Relaxed surfaces of Ho5PdSb2 (Pnma)

Miller indices refer to the conventional cell with roughly a = 12.1 Å, b = 8.9 Å, c = 7.9 Å. A slab's termination, or an adsorbate's site, needn't be the most stable one. Unless it was free, the lattice is the bulk crystal's, which may come from another functional.

A (001) slab with H added as an adsorbate (1 H, 20 Ho, 4 Pd and 8 Sb atoms), relaxed in RPBE with the first 16 atoms held:
33
Lattice="9.0011 0 0 0 12.2805 0 0 0 22.2597" pbc="T T F"
Ho 0.317 7.135 6.551
Ho 4.184 7.135 6.551
Ho 6.751 3.662 6.745
Ho 2.25 3.864 7.043
Pd 6.751 6.296 7.396
Sb 0.036 10.079 7.47
Sb 4.464 10.079 7.47
Ho 6.751 12.125 7.538
Ho 2.25 12.196 8.111
Sb 4.561 2.016 8.189
Sb 8.941 2.016 8.189
Pd 2.25 6.125 8.488
Ho 6.751 8.533 9.146
Ho 4.913 5.234 9.339
Ho 8.588 5.234 9.339
Ho 2.25 8.791 9.348
Ho 2.25 2.648 10.424
Ho 4.897 11.356 10.434
Ho 8.604 11.356 10.434
Ho 6.751 2.336 10.626
Pd 2.25 12.264 11.288
Sb 4.534 8.164 11.478
Sb 8.968 8.164 11.478
Ho 2.25 6.042 11.68
Sb 0.006 3.948 12.288
Sb 4.495 3.948 12.287
Pd 6.75 0.057 12.377
Ho 6.751 6.086 12.418
Ho 2.251 10 12.726
Ho 6.751 9.61 13.116
Ho 0.294 0.987 13.204
Ho 4.206 0.987 13.204
H 6.75 7.599 13.969

A (001) slab with H added as an adsorbate (1 H, 20 Ho, 4 Pd and 8 Sb atoms), relaxed in RPBE with the first 16 atoms held:
33
Lattice="9.0011 0 0 0 12.2805 0 0 0 22.2597" pbc="T T F"
Ho 0.317 7.135 6.551
Ho 4.184 7.135 6.551
Ho 6.751 3.662 6.745
Ho 2.25 3.864 7.043
Pd 6.751 6.296 7.396
Sb 0.036 10.079 7.47
Sb 4.464 10.079 7.47
Ho 6.751 12.125 7.538
Ho 2.25 12.196 8.111
Sb 4.561 2.016 8.189
Sb 8.941 2.016 8.189
Pd 2.25 6.125 8.488
Ho 6.751 8.533 9.146
Ho 4.913 5.234 9.339
Ho 8.588 5.234 9.339
Ho 2.25 8.791 9.348
Ho 2.25 2.663 10.4
Ho 4.932 11.382 10.428
Ho 8.569 11.382 10.428
Ho 6.751 2.377 10.611
Pd 2.25 12.238 11.074
Sb 4.54 8.16 11.603
Sb 8.962 8.16 11.603
Ho 2.25 6.044 11.659
Ho 6.751 5.978 12.225
Sb 0.029 3.898 12.298
Sb 4.471 3.898 12.298
Pd 6.751 0.176 12.441
Ho 2.25 10.155 12.773
Ho 6.751 9.814 13.001
Ho 0.444 0.936 13.209
Ho 4.057 0.936 13.209
H 2.25 12.029 14.199

A (001) slab with H added as an adsorbate (1 H, 20 Ho, 4 Pd and 8 Sb atoms), relaxed in RPBE with the first 16 atoms held:
33
Lattice="9.0011 0 0 0 12.2805 0 0 0 22.2597" pbc="T T F"
Ho 0.317 7.135 6.551
Ho 4.184 7.135 6.551
Ho 6.751 3.662 6.745
Ho 2.25 3.864 7.043
Pd 6.751 6.296 7.396
Sb 0.036 10.079 7.47
Sb 4.464 10.079 7.47
Ho 6.751 12.125 7.538
Ho 2.25 12.196 8.111
Sb 4.561 2.016 8.189
Sb 8.941 2.016 8.189
Pd 2.25 6.125 8.488
Ho 6.751 8.533 9.146
Ho 4.913 5.234 9.339
Ho 8.588 5.234 9.339
Ho 2.25 8.791 9.348
Ho 2.25 2.64 10.416
Ho 4.945 11.394 10.425
Ho 8.556 11.394 10.425
Ho 6.751 2.357 10.63
Pd 2.25 0.006 11.289
Ho 2.25 6.061 11.649
Sb 4.562 8.166 11.569
Sb 8.94 8.166 11.569
Ho 6.751 6 12.227
Sb 0.032 3.951 12.275
Sb 4.468 3.951 12.275
Pd 6.751 0.211 12.555
Ho 2.25 10.037 12.717
Ho 6.751 9.847 13.004
Ho 0.309 1.028 13.279
Ho 4.192 1.028 13.279
H 6.751 1.134 14.033

A (001) slab with N added as an adsorbate (20 Ho, 1 N, 4 Pd and 8 Sb atoms), relaxed in RPBE with the first 16 atoms held:
33
Lattice="9.0011 0 0 0 12.2805 0 0 0 22.2597" pbc="T T F"
Ho 0.317 7.135 6.551
Ho 4.184 7.135 6.551
Ho 6.751 3.662 6.745
Ho 2.25 3.864 7.043
Pd 6.751 6.296 7.396
Sb 0.036 10.079 7.47
Sb 4.464 10.079 7.47
Ho 6.751 12.125 7.538
Ho 2.25 12.196 8.111
Sb 4.561 2.016 8.189
Sb 8.941 2.016 8.189
Pd 2.25 6.125 8.488
Ho 6.751 8.533 9.146
Ho 4.913 5.234 9.339
Ho 8.588 5.234 9.339
Ho 2.25 8.791 9.348
Ho 2.25 2.66 10.423
Ho 4.946 11.358 10.4
Ho 8.556 11.358 10.399
Ho 6.751 2.396 10.591
Pd 2.25 12.139 10.924
Sb 4.541 8.14 11.591
Sb 8.961 8.138 11.589
Ho 2.251 6.025 11.658
Ho 6.751 5.956 12.24
Sb 0.03 3.89 12.288
Sb 4.47 3.89 12.288
Pd 6.75 0.15 12.398
Ho 2.249 10.155 12.914
Ho 6.752 9.793 12.966
Ho 0.479 0.876 13.306
Ho 4.019 0.876 13.306
N 2.249 12.079 13.894

A (001) slab with N added as an adsorbate (20 Ho, 1 N, 4 Pd and 8 Sb atoms), relaxed in RPBE with the first 16 atoms held:
33
Lattice="9.0011 0 0 0 12.2805 0 0 0 22.2597" pbc="T T F"
Ho 0.317 7.135 6.551
Ho 4.184 7.135 6.551
Ho 6.751 3.662 6.745
Ho 2.25 3.864 7.043
Pd 6.751 6.296 7.396
Sb 0.036 10.079 7.47
Sb 4.464 10.079 7.47
Ho 6.751 12.125 7.538
Ho 2.25 12.196 8.111
Sb 4.561 2.016 8.189
Sb 8.941 2.016 8.189
Pd 2.25 6.125 8.488
Ho 6.751 8.533 9.146
Ho 4.913 5.234 9.339
Ho 8.588 5.234 9.339
Ho 2.25 8.791 9.348
Ho 4.831 11.281 10.421
Ho 8.697 11.404 10.378
Ho 2.199 2.596 10.484
Ho 6.745 2.461 10.595
Pd 2.299 12.177 11.281
Sb 8.921 8.073 11.449
Ho 2.268 6.027 11.662
Sb 4.576 8.212 11.655
Pd 6.646 0.138 12.116
Ho 6.729 6 12.248
Sb 0.014 3.912 12.302
Sb 4.462 3.945 12.296
Ho 1.93 9.965 12.99
Ho 4.203 0.991 13.138
Ho 7.273 9.98 13.336
Ho 0.196 0.64 13.402
N 0.167 10.819 13.866

A (001) slab (20 Ho, 4 Pd and 8 Sb atoms), relaxed in RPBE with the first 16 atoms held:
32
Lattice="9.0011 0 0 0 12.2805 0 0 0 22.2597" pbc="T T F"
Ho 0.317 7.135 6.551
Ho 4.184 7.135 6.551
Ho 6.751 3.662 6.745
Ho 2.25 3.864 7.043
Pd 6.751 6.296 7.396
Sb 0.036 10.079 7.47
Sb 4.464 10.079 7.47
Ho 6.751 12.125 7.538
Ho 2.25 12.196 8.111
Sb 4.561 2.016 8.189
Sb 8.941 2.016 8.189
Pd 2.25 6.125 8.488
Ho 6.751 8.533 9.146
Ho 4.913 5.234 9.339
Ho 8.588 5.234 9.339
Ho 2.25 8.791 9.348
Ho 2.25 2.654 10.414
Ho 4.913 11.369 10.423
Ho 8.59 11.374 10.419
Ho 6.75 2.398 10.618
Pd 2.252 12.263 11.273
Sb 8.939 8.15 11.565
Sb 4.561 8.159 11.585
Ho 2.251 6.056 11.651
Ho 6.751 5.983 12.216
Sb 0.037 3.938 12.294
Sb 4.464 3.942 12.293
Pd 6.746 0.158 12.358
Ho 2.236 10.011 12.726
Ho 6.765 9.81 13.017
Ho 0.32 0.991 13.209
Ho 4.173 0.999 13.207

A (001) slab with OH added as an adsorbate (1 H, 20 Ho, 1 O, 4 Pd and 8 Sb atoms), relaxed in RPBE with the first 16 atoms held:
34
Lattice="9.0011 0 0 0 12.2805 0 0 0 22.2597" pbc="T T F"
Ho 0.317 7.135 6.551
Ho 4.184 7.135 6.551
Ho 6.751 3.662 6.745
Ho 2.25 3.864 7.043
Pd 6.751 6.296 7.396
Sb 0.036 10.079 7.47
Sb 4.464 10.079 7.47
Ho 6.751 12.125 7.538
Ho 2.25 12.196 8.111
Sb 4.561 2.016 8.189
Sb 8.941 2.016 8.189
Pd 2.25 6.125 8.488
Ho 6.751 8.533 9.146
Ho 4.913 5.234 9.339
Ho 8.588 5.234 9.339
Ho 2.25 8.791 9.348
Ho 2.25 2.627 10.399
Ho 4.924 11.383 10.451
Ho 8.577 11.383 10.451
Ho 6.751 2.378 10.618
Pd 2.25 12.208 11.238
Ho 2.25 6.038 11.629
Sb 4.582 8.123 11.559
Sb 8.919 8.123 11.559
Ho 6.751 5.96 12.223
Sb 0.034 3.914 12.274
Sb 4.466 3.914 12.274
Pd 6.751 0.189 12.445
Ho 2.25 9.92 12.673
Ho 6.751 9.82 13.004
Ho 0.468 1.013 13.313
Ho 4.033 1.013 13.313
O 2.25 1.326 14.686
H 2.25 1.985 15.401
